Relaxed structures: F-43m GaP(100) on P42/nmc HfO2(001)

4 cells of GaP(100) on 5 of HfO2(001), with [011] along [120]; the film is strained by +3.7% and +3.7% in the plane and −3.4% along its normal. The learned potential PET-MAD placed the film on the substrate, for up to three pairs of terminations. DFT then relaxed up to 6 Å on each side of the interface, with the rest of the substrate held and the rest of the film rigid, and the same atoms of each slab alone.

The strained slab of F-43m GaP(100) alone (28 Ga and 28 P atoms), relaxed in r2SCAN+rVV10:
56
Lattice="3.5642 7.1284 0 -7.1284 3.5642 0 0 0 30.24" pbc="T T F"
Ga -2.499 1.775 6.956
Ga -4.282 7.121 6.955
P -0.537 0.795 7.107
P -4.46 2.756 7.108
P 0.886 4.538 7.107
P -2.319 6.141 7.107
Ga 0.175 2.667 8.522
Ga -3.389 4.449 8.522
Ga 1.957 6.231 8.521
Ga -1.607 8.013 8.522
P -1.604 3.563 9.863
P -5.175 5.333 9.863
P 0.172 7.115 9.863
P -3.386 8.91 9.863
Ga -2.497 1.774 11.176
Ga -6.062 3.556 11.183
Ga -0.715 5.338 11.183
Ga -4.279 7.12 11.176
P -0.716 0.881 12.497
P -4.28 2.663 12.497
P 1.066 4.445 12.497
P -2.498 6.227 12.497
Ga 0.175 2.663 13.809
Ga -3.389 4.445 13.809
Ga 1.957 6.227 13.809
Ga -1.607 8.009 13.809
P -1.607 3.554 15.12
P -5.171 5.336 15.12
P 0.175 7.118 15.12
P -3.389 8.9 15.12
Ga -2.498 1.772 16.432
Ga -6.062 3.554 16.432
Ga -0.716 5.336 16.432
Ga -4.28 7.118 16.432
P -0.716 0.881 17.744
P -4.28 2.663 17.744
P 1.066 4.445 17.744
P -2.498 6.227 17.744
Ga 0.17 2.665 19.055
Ga -3.393 4.446 19.055
Ga 1.953 6.228 19.055
Ga -1.612 8.011 19.055
P -1.613 3.559 20.36
P -5.172 5.34 20.359
P 0.175 7.122 20.359
P -3.395 8.905 20.36
Ga -2.504 1.778 21.702
Ga -6.067 3.558 21.699
Ga -0.721 5.34 21.699
Ga -4.286 7.125 21.702
P -0.809 0.712 23.102
P -4.199 2.844 23.103
P 1.147 4.626 23.103
P -2.591 6.059 23.102
Ga 0.173 2.667 23.207
Ga -1.609 8.013 23.207

The interface (28 Ga, 35 Hf, 70 O and 28 P atoms), relaxed in r2SCAN+rVV10:
161
Lattice="3.5642 7.1284 0 -7.1284 3.5642 0 0 0 50.4" pbc="T T F"
O -5.373 3.572 6.779
O -1.809 3.572 6.779
O 1.755 3.572 6.779
O -1.809 7.136 6.779
O 1.755 7.136 6.779
Hf -1.805 1.789 7.723
Hf -5.369 5.354 7.723
Hf -1.805 5.354 7.723
Hf 1.76 5.354 7.723
Hf -1.805 8.918 7.723
O -0.022 1.791 8.656
O -3.586 5.355 8.656
O -0.022 5.355 8.656
O -3.586 8.92 8.656
O -0.022 8.92 8.656
O -5.367 3.571 9.388
O -1.803 3.571 9.388
O 1.761 3.571 9.388
O -1.803 7.135 9.388
O 1.761 7.135 9.388
Hf -3.588 3.565 10.361
Hf -0.024 3.565 10.361
Hf -3.588 7.129 10.361
Hf -0.024 7.129 10.361
Hf 3.541 7.129 10.361
O -0.004 1.783 11.359
O -3.569 5.347 11.359
O -0.004 5.347 11.359
O -3.569 8.911 11.359
O -0.004 8.911 11.359
O -5.345 3.564 11.957
O -1.78 3.564 11.957
O -5.345 7.129 11.957
O -1.78 7.129 11.957
O 1.784 7.129 11.957
Hf -1.782 1.782 12.971
Hf -5.346 5.346 12.971
Hf -1.782 5.346 12.971
Hf 1.782 5.346 12.971
Hf -1.782 8.911 12.971
O -3.564 1.782 14.009
O 0 1.782 14.009
O -3.564 5.346 14.009
O 0 5.346 14.009
O -3.564 8.911 14.009
O -5.346 3.564 14.509
O -1.782 3.564 14.509
O 1.782 3.564 14.509
O -1.782 7.128 14.509
O 1.782 7.128 14.509
Hf 0 0 15.547
Hf -3.564 3.564 15.547
Hf 0 3.564 15.547
Hf -3.564 7.128 15.547
Hf 0 7.128 15.547
O -3.564 1.782 16.585
O 0 1.782 16.585
O -3.564 5.346 16.585
O 0 5.346 16.585
O -3.564 8.911 16.585
O -5.346 3.564 17.085
O -1.782 3.564 17.085
O 1.782 3.564 17.085
O -1.782 7.128 17.085
O 1.782 7.128 17.085
Hf -1.782 1.782 18.123
Hf -5.346 5.346 18.123
Hf -1.782 5.346 18.123
Hf 1.782 5.346 18.123
Hf -1.782 8.911 18.123
O -3.568 5.308 19.122
O -3.567 8.803 19.112
O -3.554 1.784 19.152
O -0.004 1.793 19.182
O 0.01 5.354 19.173
O -5.376 3.548 19.647
O -1.754 7.113 19.642
O -1.762 3.558 19.719
O 1.827 7.13 19.734
O -5.354 7.107 19.753
Hf -3.606 3.561 20.66
Hf -0.002 7.125 20.665
Hf -3.543 7.19 20.709
Hf 0.042 0.16 20.798
Hf -0.014 3.591 20.756
O -3.407 5.322 21.636
O -3.502 1.772 21.708
O -3.448 9.006 21.669
O 0.284 1.894 21.805
O 0.174 5.388 21.782
O -5.213 3.572 22.224
O -1.708 7.1 22.187
O -1.626 3.585 22.393
O 1.927 7.28 22.437
O -4.945 7.197 22.466
Hf -4.926 5.322 23.175
Hf -1.806 8.856 23.232
Hf -1.437 5.429 23.349
Hf -2.063 1.918 23.383
Hf 1.991 5.478 23.37
O -3.713 2.503 24.308
O 0.322 4.783 24.324
O -3.246 5.224 24.345
O -3.432 9.055 24.279
O -6.167 5.169 24.643
P -1.151 7.212 25.203
P -0.43 2.084 25.371
Ga 2.174 7.119 26.025
Ga -2.893 6.055 26.108
Ga 0.365 4.11 26.178
Ga -0.93 9.188 26.313
P -4.752 6.848 27.301
P -2.816 10.271 27.298
P -2.709 1.376 27.599
P -1.268 5.001 27.56
Ga -5.543 4.943 28.648
Ga -3.719 8.549 28.696
Ga -0.233 6.781 28.815
Ga -1.936 3.165 28.892
P -0.124 2.269 30.098
P -3.778 4.091 30.078
P 1.599 5.848 30.053
P -2.01 7.646 30.108
Ga 0.71 4.069 31.407
Ga -2.855 5.852 31.407
Ga 2.492 7.634 31.407
Ga -1.073 9.416 31.407
P -1.073 4.96 32.719
P -4.637 6.743 32.719
P 0.71 8.525 32.719
P -2.855 10.307 32.719
Ga -1.964 3.178 34.031
Ga -5.528 4.96 34.031
Ga -0.182 6.743 34.031
Ga -3.746 8.525 34.031
P -0.182 2.287 35.343
P -3.746 4.069 35.343
P 1.601 5.852 35.343
P -1.964 7.634 35.343
Ga 0.71 4.069 36.654
Ga -2.855 5.852 36.654
Ga 2.492 7.634 36.654
Ga -1.073 9.416 36.654
P -1.072 4.961 37.945
P -2.854 10.308 37.945
P -4.636 6.746 37.977
P 0.71 8.528 37.977
Ga -1.952 3.21 39.275
Ga -5.544 4.937 39.266
Ga -0.197 6.719 39.266
Ga -3.735 8.556 39.275
P -0.183 2.283 40.605
P -3.753 4.072 40.604
P 1.593 5.854 40.604
P -1.965 7.629 40.605
Ga 1.153 3.842 41.816
Ga -3.317 6.076 41.822
Ga 2.029 7.859 41.822
Ga -0.629 9.188 41.816
P -2.832 1.467 43.486
P -4.614 6.814 43.486

The strained slab of F-43m GaP(100) alone (28 Ga and 28 P atoms), relaxed in r2SCAN+rVV10:
56
Lattice="3.5642 7.1284 0 -7.1284 3.5642 0 0 0 32" pbc="T T F"
P -0.267 2.309 6.532
P -2.048 7.655 6.532
Ga -0.77 0.92 8.182
Ga 0.542 3.545 8.184
Ga -2.553 6.266 8.182
Ga -1.24 8.891 8.183
P -1.003 4.92 9.404
P -4.579 6.676 9.404
P 0.767 8.458 9.404
P -2.785 10.266 9.404
Ga -1.932 3.14 10.73
Ga -3.714 8.487 10.73
Ga -5.46 4.904 10.754
Ga -0.114 6.687 10.754
P -0.136 2.241 12.055
P -3.692 4.019 12.067
P 1.655 5.801 12.067
P -1.918 7.587 12.055
Ga 0.76 4.02 13.377
Ga -2.804 5.802 13.377
Ga 2.542 7.584 13.377
Ga -1.022 9.366 13.377
P -1.022 4.911 14.689
P -4.587 6.693 14.689
P 0.76 8.475 14.689
P -2.805 10.258 14.689
Ga -1.913 3.129 16.001
Ga -5.478 4.911 16.001
Ga -0.131 6.693 16.001
Ga -3.696 8.475 16.001
P -0.131 2.238 17.313
P -3.696 4.02 17.313
P 1.651 5.802 17.313
P -1.913 7.584 17.313
Ga 0.76 4.02 18.624
Ga -2.804 5.802 18.624
Ga 2.542 7.584 18.624
Ga -1.022 9.366 18.624
P -1.022 4.912 19.915
P -4.586 6.697 19.947
P 0.76 8.479 19.947
P -2.804 10.258 19.915
Ga -1.902 3.16 21.245
Ga -5.493 4.888 21.236
Ga -0.147 6.67 21.236
Ga -3.684 8.507 21.245
P -0.133 2.233 22.574
P -3.703 4.023 22.574
P 1.643 5.805 22.574
P -1.915 7.58 22.574
Ga 1.203 3.792 23.786
Ga -3.267 6.027 23.792
Ga 2.079 7.809 23.792
Ga -0.579 9.139 23.786
P -2.782 1.418 25.456
P -4.564 6.764 25.456
